Relaxed structures from a DFT study of the Al-terminated θ-CuAl2(110) / CsCl-type IrAl(110) junction

They can include metastable forms and reference structures, such as a clean host or a free molecule. Learned potentials proposed many of the starting structures, and made any amorphous part.

The stack (Al94Cu32Ir40), relaxed in r2SCAN under constraints:
166
Lattice="8.4772 0 0 -4.2386 11.9865 0 0 0 35" pbc="T T F"
Al 7.127 0 6.5
Al 2.889 2.397 6.5
Al -1.35 4.795 6.5
Al 2.889 7.192 6.5
Al -1.35 9.589 6.5
Cu 0.769 1.199 7.272
Cu 5.008 1.199 7.272
Cu 0.769 3.596 7.272
Cu 5.008 3.596 7.272
Cu 0.769 5.993 7.272
Cu 5.008 5.993 7.272
Cu 0.769 8.391 7.272
Cu 5.008 8.391 7.272
Cu -3.469 10.788 7.272
Cu 0.769 10.788 7.272
Al 2.889 0 8.045
Al 7.127 2.397 8.045
Al 2.889 4.795 8.045
Al -1.35 7.192 8.045
Al 2.889 9.589 8.045
Al 0.001 0 9.396
Al 5.777 0 9.396
Al 1.538 2.397 9.396
Al 4.239 2.397 9.396
Al 0.001 4.795 9.396
Al 5.777 4.795 9.396
Al 1.538 7.192 9.396
Al 4.239 7.192 9.396
Al -2.7 9.589 9.396
Al 0.001 9.589 9.396
Al 2.889 0 10.747
Al 7.127 2.397 10.747
Al 2.889 4.795 10.747
Al -1.35 7.192 10.747
Al 2.889 9.589 10.747
Cu 0.765 1.207 11.457
Cu 4.994 1.2 11.509
Cu 0.784 3.589 11.501
Cu 4.997 3.576 11.529
Cu 0.778 5.999 11.527
Cu 5.018 5.991 11.542
Cu 0.765 8.407 11.536
Cu 5.006 8.4 11.501
Cu -3.484 10.774 11.453
Cu 0.76 10.79 11.499
Al 7.122 0.004 12.151
Al -1.335 4.755 12.293
Al 2.891 7.223 12.303
Al -1.342 9.605 12.303
Al 2.881 2.375 12.38
Al -2.595 11.958 13.388
Al 1.445 4.701 13.623
Al 4.363 4.766 13.603
Al 0.091 7.186 13.622
Al 5.64 7.323 13.62
Al 4.32 0.01 13.697
Al 0.072 2.251 13.68
Al 5.817 2.34 13.681
Al 1.505 9.63 13.701
Al 4.255 9.766 13.696
Al 2.701 11.984 14.792
Al -1.241 4.56 15.001
Al 2.849 7.367 15.01
Al -1.453 9.876 15.024
Al 2.571 1.82 15.132
Cu 2.936 4.661 15.532
Cu -1.385 7.214 15.545
Cu -3.455 11.65 15.59
Cu 5.096 3.524 15.792
Cu 0.794 5.938 15.755
Cu 0.759 8.412 15.849
Cu 4.965 8.578 15.803
Cu 0.785 3.412 15.888
Cu 4.948 1.173 15.992
Al 5.014 6.007 16.041
Cu 0.774 10.776 15.976
Al 7.123 2.915 17.308
Al 2.906 8.882 17.339
Al -1.232 11.862 17.272
Cu 0.892 1.405 17.395
Al 3.031 3.008 17.446
Al 2.935 11.877 17.375
Al -1.038 5.852 17.523
Al 2.62 5.941 17.529
Al -1.327 8.786 17.478
Cu -3.385 10.342 17.574
Ir 7.178 1.403 19.434
Al 0.813 2.96 19.429
Al 5.046 5.895 19.417
Al 0.809 11.883 19.406
Ir 2.941 1.404 19.455
Al 5.059 2.909 19.456
Ir -1.324 4.388 19.51
Ir 2.912 7.393 19.519
Al 5.045 8.803 19.493
Al 0.814 8.879 19.46
Ir -1.305 10.381 19.471
Ir 2.935 10.386 19.453
Al -3.412 11.909 19.51
Ir 2.94 4.4 19.554
Al 0.806 5.883 19.587
Ir -1.293 7.377 19.564
Ir 0.808 1.403 21.623
Ir 5.053 1.392 21.594
Al 2.932 2.883 21.609
Al 7.167 2.888 21.603
Ir 5.051 4.391 21.643
Al -1.317 5.877 21.641
Al 2.935 5.898 21.64
Al -1.309 8.9 21.619
Al 2.929 8.896 21.612
Ir -3.431 10.386 21.627
Ir 0.812 10.394 21.601
Al -1.309 11.888 21.586
Al 2.932 11.888 21.579
Ir 0.807 4.382 21.663
Ir 0.813 7.397 21.666
Ir 5.046 7.386 21.651
Ir 2.935 1.392 23.72
Ir 7.163 1.393 23.72
Al 5.049 2.891 23.74
Ir -1.31 4.387 23.741
Ir 2.93 4.388 23.737
Ir -1.311 7.393 23.739
Ir 2.931 7.394 23.742
Ir -1.305 10.392 23.723
Ir 2.925 10.392 23.721
Al -3.43 11.886 23.741
Al 0.812 11.886 23.736
Al 0.81 2.887 23.758
Al 0.81 5.891 23.759
Al 5.048 5.887 23.756
Al 0.811 8.898 23.751
Al 5.048 8.89 23.75
Ir 0.81 1.396 25.845
Ir 5.048 1.396 25.845
Al 2.929 2.894 25.845
Al 7.168 2.894 25.845
Ir 0.81 4.393 25.845
Ir 5.048 4.393 25.845
Al -1.309 5.891 25.845
Al 2.929 5.891 25.845
Ir 0.81 7.389 25.845
Ir 5.048 7.389 25.845
Al -1.309 8.888 25.845
Al 2.929 8.888 25.845
Ir -3.429 10.386 25.845
Ir 0.81 10.386 25.845
Al -1.309 11.884 25.845
Al 2.929 11.884 25.845
Ir 2.929 1.396 27.96
Ir 7.168 1.396 27.96
Al 0.81 2.894 27.96
Al 5.048 2.894 27.96
Ir -1.309 4.393 27.96
Ir 2.929 4.393 27.96
Al 0.81 5.891 27.96
Al 5.048 5.891 27.96
Ir -1.309 7.389 27.96
Ir 2.929 7.389 27.96
Al 0.81 8.888 27.96
Al 5.048 8.888 27.96
Ir -1.309 10.386 27.96
Ir 2.929 10.386 27.96
Al -3.429 11.884 27.96
Al 0.81 11.884 27.96

The stack (Al94Cu32Ir40), relaxed in r2SCAN under constraints:
166
Lattice="8.4772 0 0 -4.2386 11.9865 0 0 0 35" pbc="T T F"
Al 7.127 0 6.5
Al 2.889 2.397 6.5
Al -1.35 4.795 6.5
Al 2.889 7.192 6.5
Al -1.35 9.589 6.5
Cu 0.769 1.199 7.272
Cu 5.008 1.199 7.272
Cu 0.769 3.596 7.272
Cu 5.008 3.596 7.272
Cu 0.769 5.993 7.272
Cu 5.008 5.993 7.272
Cu 0.769 8.391 7.272
Cu 5.008 8.391 7.272
Cu -3.469 10.788 7.272
Cu 0.769 10.788 7.272
Al 2.889 0 8.045
Al 7.127 2.397 8.045
Al 2.889 4.795 8.045
Al -1.35 7.192 8.045
Al 2.889 9.589 8.045
Al 0.001 0 9.396
Al 5.777 0 9.396
Al 1.538 2.397 9.396
Al 4.239 2.397 9.396
Al 0.001 4.795 9.396
Al 5.777 4.795 9.396
Al 1.538 7.192 9.396
Al 4.239 7.192 9.396
Al -2.7 9.589 9.396
Al 0.001 9.589 9.396
Al 2.889 0 10.747
Al 7.127 2.397 10.747
Al 2.889 4.795 10.747
Al -1.35 7.192 10.747
Al 2.889 9.589 10.747
Cu 0.778 1.206 11.501
Cu 5.002 1.195 11.517
Cu 0.772 3.589 11.527
Cu 5.006 3.568 11.521
Cu 0.769 5.995 11.531
Cu 5.016 5.982 11.519
Cu 0.765 8.403 11.495
Cu 5.008 8.396 11.46
Cu -3.46 10.8 11.472
Cu 0.767 10.799 11.514
Al 7.132 0.007 12.192
Al -1.347 9.608 12.214
Al 2.883 2.353 12.323
Al -1.348 4.771 12.31
Al 2.884 7.22 12.266
Al 4.169 9.661 13.516
Al 1.408 4.751 13.638
Al 4.295 4.763 13.563
Al 0.099 7.247 13.617
Al 5.67 7.307 13.558
Al -2.727 11.946 13.632
Al 4.277 0.031 13.726
Al 0.062 2.281 13.727
Al 5.799 2.364 13.679
Al 1.474 9.68 13.692
Al 7.096 0.031 14.837
Al -1.321 9.843 14.897
Al 2.846 2.157 15.026
Al -1.235 4.618 15.028
Al 2.835 7.444 14.955
Cu 2.899 4.769 15.548
Cu -1.393 7.322 15.536
Cu 4.969 8.761 15.603
Cu 5.067 3.575 15.765
Cu 0.773 6.016 15.791
Cu 0.751 0.889 15.905
Cu 0.798 3.45 15.874
Al 5.018 6.018 15.897
Cu 0.785 8.477 15.87
Cu 5.051 1.215 15.963
Cu 0.818 10.841 16.03
Al 2.97 0.223 17.256
Al 7.116 3.074 17.318
Al 2.889 9.177 17.267
Cu -3.365 10.649 17.324
Al 7.173 0.191 17.41
Al -1.217 9.13 17.43
Al 3.034 3.187 17.475
Al -1.132 6.052 17.536
Al 2.768 6.169 17.514
Cu 5.101 7.653 17.687
Al 0.841 0.226 19.398
Al 5.058 0.178 19.416
Al 0.828 3.149 19.434
Al 0.839 9.148 19.438
Ir 2.947 10.659 19.446
Ir 2.961 1.673 19.486
Ir 7.175 1.662 19.475
Al 5.074 3.163 19.485
Ir -1.274 4.625 19.521
Al 5.068 6.055 19.511
Al 0.83 6.151 19.543
Ir -1.291 7.662 19.531
Ir 2.957 7.669 19.491
Al 5.068 9.214 19.544
Ir -1.284 10.674 19.451
Ir 2.931 4.646 19.555
Al 2.948 0.169 21.593
Al 7.183 0.165 21.587
Ir 0.824 1.657 21.626
Ir 5.067 1.657 21.634
Al 2.943 3.144 21.626
Al 7.187 3.144 21.627
Al -1.295 6.146 21.626
Al 2.947 6.165 21.626
Ir 0.827 7.666 21.629
Ir 5.064 7.655 21.644
Al -1.294 9.173 21.605
Al 2.948 9.165 21.603
Ir -3.413 10.672 21.628
Ir 0.828 10.656 21.597
Ir 0.823 4.649 21.654
Ir 5.067 4.648 21.663
Al 5.065 0.161 23.742
Ir 2.943 1.657 23.732
Ir 7.184 1.656 23.732
Ir -1.294 4.656 23.742
Ir 2.944 4.657 23.738
Ir -1.29 7.66 23.729
Ir 2.94 7.661 23.731
Al 0.825 9.161 23.745
Al 5.064 9.158 23.746
Ir -1.29 10.656 23.722
Ir 2.94 10.655 23.721
Al 0.824 0.168 23.75
Al 0.825 3.155 23.753
Al 5.064 3.152 23.757
Al 0.825 6.158 23.75
Al 5.064 6.16 23.758
Al 2.944 0.164 25.846
Al 7.182 0.164 25.846
Ir 0.824 1.663 25.846
Ir 5.063 1.663 25.846
Al 2.944 3.161 25.846
Al 7.182 3.161 25.846
Ir 0.824 4.659 25.846
Ir 5.063 4.659 25.846
Al -1.295 6.158 25.846
Al 2.944 6.158 25.846
Ir 0.824 7.656 25.846
Ir 5.063 7.656 25.846
Al -1.295 9.154 25.846
Al 2.944 9.154 25.846
Ir -3.414 10.653 25.846
Ir 0.824 10.653 25.846
Al 0.824 0.164 27.961
Al 5.063 0.164 27.961
Ir 2.944 1.663 27.961
Ir 7.182 1.663 27.961
Al 0.824 3.161 27.961
Al 5.063 3.161 27.961
Ir -1.295 4.659 27.961
Ir 2.944 4.659 27.961
Al 0.824 6.158 27.961
Al 5.063 6.158 27.961
Ir -1.295 7.656 27.961
Ir 2.944 7.656 27.961
Al 0.824 9.154 27.961
Al 5.063 9.154 27.961
Ir -1.295 10.653 27.961
Ir 2.944 10.653 27.961

The stack (Al94Cu32Ir40), relaxed in r2SCAN under constraints:
166
Lattice="8.4772 0 0 -4.2386 11.9865 0 0 0 35" pbc="T T F"
Al 7.127 0 6.5
Al 2.889 2.397 6.5
Al -1.35 4.795 6.5
Al 2.889 7.192 6.5
Al -1.35 9.589 6.5
Cu 0.769 1.199 7.272
Cu 5.008 1.199 7.272
Cu 0.769 3.596 7.272
Cu 5.008 3.596 7.272
Cu 0.769 5.993 7.272
Cu 5.008 5.993 7.272
Cu 0.769 8.391 7.272
Cu 5.008 8.391 7.272
Cu -3.469 10.788 7.272
Cu 0.769 10.788 7.272
Al 2.889 0 8.045
Al 7.127 2.397 8.045
Al 2.889 4.795 8.045
Al -1.35 7.192 8.045
Al 2.889 9.589 8.045
Al 0.001 0 9.396
Al 5.777 0 9.396
Al 1.538 2.397 9.396
Al 4.239 2.397 9.396
Al 0.001 4.795 9.396
Al 5.777 4.795 9.396
Al 1.538 7.192 9.396
Al 4.239 7.192 9.396
Al -2.7 9.589 9.396
Al 0.001 9.589 9.396
Al 2.889 0 10.747
Al 7.127 2.397 10.747
Al 2.889 4.795 10.747
Al -1.35 7.192 10.747
Al 2.889 9.589 10.747
Cu 5.013 8.372 11.444
Cu 0.771 1.201 11.512
Cu 5.027 1.186 11.543
Cu 0.769 3.611 11.54
Cu 5.005 3.579 11.513
Cu 0.759 6.005 11.537
Cu 5.005 5.973 11.511
Cu 0.78 8.398 11.507
Cu -3.468 10.801 11.455
Cu 0.785 10.801 11.505
Al -1.347 9.609 12.149
Al 2.887 2.388 12.305
Al -1.358 4.804 12.306
Al 2.875 7.165 12.298
Al 2.903 11.976 12.386
Al 4.128 9.558 13.379
Al 5.7 2.426 13.619
Al 4.207 4.795 13.64
Al 0.046 7.25 13.646
Al 5.564 7.253 13.591
Al 4.275 0.032 13.71
Al 0.216 2.335 13.658
Al 1.525 4.832 13.714
Al 1.466 9.667 13.686
Al -2.7 11.862 13.656
Al -1.126 9.823 14.813
Al 2.876 2.31 15.026
Al -1.25 4.753 14.995
Al 2.89 7.503 14.986
Al 3.341 11.382 15.157
Cu 7.177 2.122 15.501
Cu -1.54 7.468 15.524
Cu 5 9.26 15.584
Cu 0.826 3.565 15.849
Cu 5.039 3.596 15.761
Cu 0.774 6.051 15.792
Cu 0.87 1.021 15.885
Cu 4.945 1.195 15.891
Al 4.939 5.974 16.008
Cu 0.768 8.449 15.967
Cu 0.914 10.839 16.023
Al 2.942 0.475 17.302
Al 2.825 9.467 17.281
Al 2.976 3.513 17.398
Al -1.33 9.398 17.401
Cu -3.497 10.979 17.404
Al 7.045 0.558 17.451
Al 7.063 3.471 17.485
Al -1.108 6.363 17.539
Al 2.657 6.441 17.454
Cu 4.995 7.9 17.57
Al 0.774 0.534 19.427
Al 0.777 9.45 19.424
Ir -1.356 10.953 19.448
Al 4.994 0.475 19.451
Ir 2.903 1.968 19.48
Ir 7.113 1.974 19.543
Al 0.781 3.439 19.461
Al 4.998 3.455 19.501
Ir -1.332 4.935 19.541
Ir 2.872 4.945 19.52
Al 5.006 6.371 19.491
Ir -1.352 7.951 19.518
Ir 2.898 7.957 19.474
Al 5 9.477 19.519
Ir 2.886 10.965 19.464
Al 0.782 6.453 19.558
Al 2.889 0.465 21.593
Al 7.128 0.455 21.612
Ir 0.773 1.956 21.646
Al 2.888 3.446 21.621
Al -1.351 6.456 21.636
Al 2.894 6.461 21.617
Ir 0.775 7.967 21.629
Ir 5.008 7.953 21.64
Al -1.352 9.465 21.604
Al 2.893 9.459 21.597
Ir -3.466 10.962 21.63
Ir 0.768 10.95 21.605
Ir 5.006 1.955 21.653
Al 7.129 3.451 21.652
Ir 0.77 4.951 21.657
Ir 5.009 4.952 21.657
Ir 2.888 1.956 23.74
Ir 7.129 1.954 23.744
Ir -1.35 4.958 23.747
Ir 2.89 4.958 23.738
Ir -1.345 7.959 23.734
Ir 2.886 7.959 23.732
Al 5.009 9.455 23.749
Ir 2.885 10.95 23.727
Ir -1.345 10.952 23.726
Al 0.771 0.462 23.756
Al 5.007 0.458 23.75
Al 0.772 3.455 23.762
Al 5.006 3.453 23.763
Al 0.772 6.459 23.754
Al 5.007 6.459 23.761
Al 0.77 9.458 23.751
Al 2.889 0.463 25.851
Al 7.127 0.463 25.851
Ir 0.77 1.961 25.851
Ir 5.008 1.961 25.851
Al 2.889 3.459 25.851
Al 7.127 3.459 25.851
Ir 0.77 4.957 25.851
Ir 5.008 4.957 25.851
Al -1.35 6.456 25.851
Al 2.889 6.456 25.851
Ir 0.77 7.954 25.851
Ir 5.008 7.954 25.851
Al -1.35 9.452 25.851
Al 2.889 9.452 25.851
Ir -3.469 10.951 25.851
Ir 0.77 10.951 25.851
Al 0.77 0.463 27.966
Al 5.008 0.463 27.966
Ir 2.889 1.961 27.966
Ir 7.127 1.961 27.966
Al 0.77 3.459 27.966
Al 5.008 3.459 27.966
Ir -1.35 4.957 27.966
Ir 2.889 4.957 27.966
Al 0.77 6.456 27.966
Al 5.008 6.456 27.966
Ir -1.35 7.954 27.966
Ir 2.889 7.954 27.966
Al 0.77 9.452 27.966
Al 5.008 9.452 27.966
Ir -1.35 10.951 27.966
Ir 2.889 10.951 27.966

The stack (Al94Cu32Ir40), relaxed in r2SCAN under constraints:
166
Lattice="8.4772 0 0 -4.2386 11.9865 0 0 0 35" pbc="T T F"
Al 7.127 0 6.5
Al 2.889 2.397 6.5
Al -1.35 4.795 6.5
Al 2.889 7.192 6.5
Al -1.35 9.589 6.5
Cu 0.769 1.199 7.272
Cu 5.008 1.199 7.272
Cu 0.769 3.596 7.272
Cu 5.008 3.596 7.272
Cu 0.769 5.993 7.272
Cu 5.008 5.993 7.272
Cu 0.769 8.391 7.272
Cu 5.008 8.391 7.272
Cu -3.469 10.788 7.272
Cu 0.769 10.788 7.272
Al 2.889 0 8.045
Al 7.127 2.397 8.045
Al 2.889 4.795 8.045
Al -1.35 7.192 8.045
Al 2.889 9.589 8.045
Al 0.001 0 9.396
Al 5.777 0 9.396
Al 1.538 2.397 9.396
Al 4.239 2.397 9.396
Al 0.001 4.795 9.396
Al 5.777 4.795 9.396
Al 1.538 7.192 9.396
Al 4.239 7.192 9.396
Al -2.7 9.589 9.396
Al 0.001 9.589 9.396
Al 2.889 0 10.747
Al 7.127 2.397 10.747
Al 2.889 4.795 10.747
Al -1.35 7.192 10.747
Al 2.889 9.589 10.747
Cu 0.776 1.2 11.476
Cu 5.007 1.192 11.487
Cu 0.781 3.591 11.531
Cu 5.006 3.583 11.521
Cu 0.777 6.002 11.519
Cu 5.002 5.997 11.526
Cu 0.758 8.397 11.486
Cu 5.007 8.394 11.47
Cu -3.461 10.788 11.468
Cu 0.762 10.787 11.489
Al 2.892 11.977 12.182
Al 2.894 2.353 12.326
Al -1.347 4.796 12.286
Al 2.882 7.234 12.31
Al -1.353 9.606 12.267
Al 0.136 2.306 13.621
Al 5.667 2.302 13.624
Al 1.454 4.814 13.625
Al 4.345 4.773 13.606
Al 0.094 7.268 13.614
Al 5.643 7.288 13.594
Al 1.496 9.642 13.635
Al 4.233 9.643 13.586
Al -2.712 11.934 13.592
Al 0.021 11.927 13.642
Al 2.904 11.801 14.864
Al 2.912 2.179 15.039
Al -1.255 4.766 14.988
Al 2.831 7.488 15.009
Al -1.441 9.837 15.002
Cu 7.151 2.241 15.53
Cu -1.399 7.345 15.507
Cu 2.918 4.841 15.567
Cu 0.798 0.938 15.789
Cu 0.818 3.511 15.819
Cu 5.044 3.531 15.792
Cu 0.778 6.084 15.792
Cu 4.935 8.651 15.802
Cu 5.002 0.937 15.879
Cu 0.761 8.624 15.892
Al 5.028 6.058 16.064
Al 0.643 10.773 17.087
Cu -3.467 10.831 17.236
Al 2.778 0.534 17.324
Cu -1.437 9.149 17.328
Al 2.965 9.183 17.311
Al 7.254 0.55 17.429
Al 3.051 3.389 17.514
Al 7.051 3.46 17.532
Al 2.639 6.321 17.536
Al -1.016 6.385 17.593
Al 5.105 9.29 19.341
Al 0.824 0.38 19.433
Al 5.054 6.349 19.448
Ir 2.906 10.832 19.386
Ir -1.239 10.869 19.388
Al 5.056 0.43 19.467
Ir 2.931 1.882 19.512
Ir 7.176 1.869 19.548
Al 0.818 3.362 19.509
Al 5.049 3.365 19.543
Ir 2.945 7.842 19.518
Al 0.796 9.252 19.451
Ir -1.302 4.847 19.567
Ir 2.933 4.854 19.588
Al 0.825 6.344 19.618
Ir -1.294 7.815 19.611
Al 2.935 0.338 21.578
Al 7.179 0.339 21.595
Ir 5.046 7.863 21.649
Al -1.305 9.372 21.598
Al 2.943 9.358 21.59
Ir -3.422 10.84 21.57
Ir 0.825 10.844 21.596
Ir 0.819 1.843 21.652
Ir 5.052 1.849 21.664
Al 2.934 3.343 21.659
Al 7.176 3.348 21.666
Ir 0.813 4.844 21.696
Ir 5.058 4.856 21.676
Al -1.311 6.357 21.674
Al 2.947 6.365 21.661
Ir 0.83 7.86 21.688
Al 0.818 0.346 23.746
Ir 2.936 1.842 23.748
Ir 7.175 1.843 23.749
Al 5.056 9.352 23.747
Ir -1.303 10.846 23.722
Ir 2.939 10.845 23.723
Al 5.055 0.348 23.755
Al 0.818 3.339 23.777
Al 5.055 3.35 23.773
Ir -1.304 4.852 23.767
Ir 2.938 4.851 23.761
Al 0.818 6.356 23.781
Al 5.055 6.364 23.767
Ir -1.303 7.862 23.753
Ir 2.939 7.86 23.756
Al 0.819 9.359 23.763
Al 2.936 0.357 25.861
Al 7.175 0.357 25.861
Ir 0.817 1.855 25.861
Ir 5.056 1.855 25.861
Al 2.936 3.354 25.861
Al 7.175 3.354 25.861
Ir 0.817 4.852 25.861
Ir 5.056 4.852 25.861
Al -1.302 6.35 25.861
Al 2.936 6.35 25.861
Ir 0.817 7.848 25.861
Ir 5.056 7.848 25.861
Al -1.302 9.347 25.861
Al 2.936 9.347 25.861
Ir -3.422 10.845 25.861
Ir 0.817 10.845 25.861
Al 0.817 0.357 27.976
Al 5.056 0.357 27.976
Ir 2.936 1.855 27.976
Ir 7.175 1.855 27.976
Al 0.817 3.354 27.976
Al 5.056 3.354 27.976
Ir -1.302 4.852 27.976
Ir 2.936 4.852 27.976
Al 0.817 6.35 27.976
Al 5.056 6.35 27.976
Ir -1.302 7.848 27.976
Ir 2.936 7.848 27.976
Al 0.817 9.347 27.976
Al 5.056 9.347 27.976
Ir -1.302 10.845 27.976
Ir 2.936 10.845 27.976

The stack (Al94Cu32Ir40), relaxed in r2SCAN under constraints:
166
Lattice="8.4772 0 0 -4.2386 11.9865 0 0 0 35" pbc="T T F"
Al 7.127 0 6.5
Al 2.889 2.397 6.5
Al -1.35 4.795 6.5
Al 2.889 7.192 6.5
Al -1.35 9.589 6.5
Cu 0.769 1.199 7.272
Cu 5.008 1.199 7.272
Cu 0.769 3.596 7.272
Cu 5.008 3.596 7.272
Cu 0.769 5.993 7.272
Cu 5.008 5.993 7.272
Cu 0.769 8.391 7.272
Cu 5.008 8.391 7.272
Cu -3.469 10.788 7.272
Cu 0.769 10.788 7.272
Al 2.889 0 8.045
Al 7.127 2.397 8.045
Al 2.889 4.795 8.045
Al -1.35 7.192 8.045
Al 2.889 9.589 8.045
Al 0.001 0 9.396
Al 5.777 0 9.396
Al 1.538 2.397 9.396
Al 4.239 2.397 9.396
Al 0.001 4.795 9.396
Al 5.777 4.795 9.396
Al 1.538 7.192 9.396
Al 4.239 7.192 9.396
Al -2.7 9.589 9.396
Al 0.001 9.589 9.396
Al 2.889 0 10.747
Al 7.127 2.397 10.747
Al 2.889 4.795 10.747
Al -1.35 7.192 10.747
Al 2.889 9.589 10.747
Cu 0.777 1.191 11.494
Cu 5.009 1.189 11.49
Cu 0.784 3.587 11.525
Cu 5.01 3.585 11.505
Cu 0.773 5.998 11.503
Cu 5.001 5.999 11.519
Cu 0.758 8.399 11.485
Cu 5.005 8.401 11.482
Cu -3.463 10.789 11.505
Cu 0.764 10.788 11.484
Al 2.89 11.971 12.213
Al 2.895 2.357 12.304
Al -1.346 4.795 12.27
Al 2.881 7.227 12.275
Al -1.35 9.613 12.266
Al 0.112 2.341 13.603
Al 5.661 2.305 13.614
Al 1.465 4.832 13.609
Al 4.336 4.759 13.588
Al 0.102 7.266 13.603
Al 5.669 7.253 13.573
Al 1.495 9.638 13.627
Al 0.016 11.926 13.641
Al 4.231 9.634 13.653
Al -2.72 11.936 13.677
Al 2.877 11.801 14.883
Al 2.943 2.223 15.017
Al -1.253 4.766 14.964
Al 2.808 7.438 14.969
Al -1.401 9.779 14.966
Cu 7.133 2.249 15.526
Cu -1.381 7.32 15.503
Cu 2.922 4.842 15.565
Cu 0.824 1.144 15.796
Cu 5.049 3.526 15.786
Cu 0.808 3.576 15.806
Cu 0.784 6.091 15.786
Cu 4.929 8.451 15.779
Cu 4.997 0.945 15.884
Cu 0.774 8.618 15.898
Al 5.044 5.997 16.057
Cu -3.543 10.8 16.151
Al 0.622 10.774 17.069
Al 2.742 0.474 17.292
Cu -1.524 9.206 17.314
Al 3.004 9.279 17.27
Al 7.299 0.496 17.422
Al 3.051 3.381 17.502
Al 7.096 3.467 17.523
Al 2.656 6.37 17.516
Al -0.974 6.406 17.593
Al 5.133 9.359 19.348
Ir -1.198 10.887 19.389
Ir 2.937 10.855 19.407
Al 0.852 0.373 19.472
Al 5.086 0.445 19.464
Ir 2.95 1.892 19.495
Ir 7.211 1.88 19.532
Al 0.846 3.383 19.51
Al 5.075 3.378 19.531
Al 5.084 6.376 19.457
Ir 2.987 7.878 19.494
Al 0.834 9.281 19.456
Ir -1.277 4.866 19.554
Ir 2.961 4.877 19.565
Al 0.858 6.373 19.612
Ir -1.267 7.846 19.593
Al 2.966 0.357 21.577
Al 7.202 0.36 21.597
Al 2.961 3.363 21.642
Al 2.976 6.389 21.643
Ir 5.074 7.887 21.645
Al -1.276 9.394 21.597
Al 2.968 9.377 21.59
Ir -3.394 10.859 21.586
Ir 0.851 10.865 21.614
Ir 0.847 1.864 21.651
Ir 5.078 1.871 21.656
Al 7.203 3.366 21.654
Ir 0.841 4.867 21.686
Ir 5.085 4.876 21.665
Al -1.286 6.381 21.66
Ir 0.857 7.88 21.68
Al 0.845 0.369 23.747
Ir 2.963 1.866 23.743
Ir 7.2 1.867 23.745
Ir -1.276 7.881 23.748
Al 5.082 9.371 23.748
Ir -1.28 10.867 23.725
Ir 2.968 10.866 23.726
Al 5.081 0.37 23.754
Al 0.845 3.363 23.772
Al 5.081 3.373 23.767
Ir -1.278 4.873 23.759
Ir 2.964 4.873 23.752
Al 0.845 6.376 23.775
Al 5.081 6.384 23.76
Ir 2.964 7.879 23.75
Al 0.845 9.38 23.761
Al 2.962 0.378 25.857
Al 7.201 0.378 25.857
Ir 0.843 1.877 25.857
Ir 5.081 1.877 25.857
Al 2.962 3.375 25.857
Al 7.201 3.375 25.857
Ir 0.843 4.873 25.857
Ir 5.081 4.873 25.857
Al -1.276 6.372 25.857
Al 2.962 6.372 25.857
Ir 0.843 7.87 25.857
Ir 5.081 7.87 25.857
Al -1.276 9.368 25.857
Al 2.962 9.368 25.857
Ir -3.396 10.867 25.857
Ir 0.843 10.867 25.857
Al 0.843 0.378 27.972
Al 5.081 0.378 27.972
Ir 2.962 1.877 27.972
Ir 7.201 1.877 27.972
Al 0.843 3.375 27.972
Al 5.081 3.375 27.972
Ir -1.276 4.873 27.972
Ir 2.962 4.873 27.972
Al 0.843 6.372 27.972
Al 5.081 6.372 27.972
Ir -1.276 7.87 27.972
Ir 2.962 7.87 27.972
Al 0.843 9.368 27.972
Al 5.081 9.368 27.972
Ir -1.276 10.867 27.972
Ir 2.962 10.867 27.972
